Relaxed point defects in CuSi2P3 (Cc)

Each is one defect in a periodic cell, named by the atoms that it adds and removes. Nearby atoms may have rearranged, and its site needn't be the most stable one. Unless it was free, the lattice is the bulk crystal's, which may come from another functional.

One Cu vacancy (Cu9P30Si20), relaxed in r2SCAN:
59
Lattice="8.4689 0 -6.0396 16.9379 11.104 -12.0791 7.4882 -5.552 6.0382" pbc="T T T"
P 18.004 6.449 -12.835
P 24.387 6.455 -12.843
P 30.862 6.452 -12.814
P 21.176 8.355 -12.82
Cu 20.13 6.491 -12.08
Cu 26.509 6.491 -12.072
Si 23.36 8.342 -12.105
Si 16.999 8.358 -12.118
P 16.963 4.637 -9.825
P 23.347 4.65 -9.813
P 29.736 4.651 -9.83
P 20.111 6.479 -9.824
P 26.481 6.482 -9.815
P 16.942 8.309 -9.81
Cu 12.704 4.607 -9.06
Cu 19.086 4.613 -9.059
Si 15.808 6.467 -9.097
Si 22.187 6.474 -9.05
Si 12.741 8.328 -9.081
Si 19.12 8.321 -9.081
Cu 25.461 4.626 -9.006
P 12.716 0.9 -6.794
P 19.111 0.909 -6.812
P 15.9 2.792 -6.789
P 22.288 2.799 -6.782
P 12.67 4.617 -6.804
P 19.066 4.629 -6.802
P 25.387 4.701 -6.737
Si 11.653 2.778 -6.073
Si 18.077 2.784 -6.057
Si 14.755 4.627 -6.066
Si 21.165 4.664 -6.089
Cu 14.845 0.935 -6.043
Cu 21.234 0.938 -6.047
P 8.457 0.95 -3.93
P 11.682 -0.903 -3.781
P 18.068 -0.909 -3.783
P 14.827 0.924 -3.785
P 21.207 0.925 -3.79
P 11.659 2.748 -3.767
P 5.291 2.752 -3.765
P 18.041 2.772 -3.75
Cu 7.45 -0.897 -3.057
Si 10.481 0.918 -3.072
Si 7.488 2.731 -3.061
Si 17.035 -2.778 -3.002
Cu 13.804 -0.942 -3.016
Si 16.912 0.919 -3.044
Si 13.84 2.77 -3.041
P 7.409 -0.92 -0.791
P 13.787 -0.934 -0.756
P 10.63 -2.759 -0.74
P 16.957 -2.834 -0.717
Si 12.823 -2.806 -0.035
Si 15.885 -0.953 -0.043
Si 3.051 -0.925 -0.037
Si 9.487 -0.917 -0.034
P 6.393 -2.798 2.279
Si 11.631 -4.633 2.993
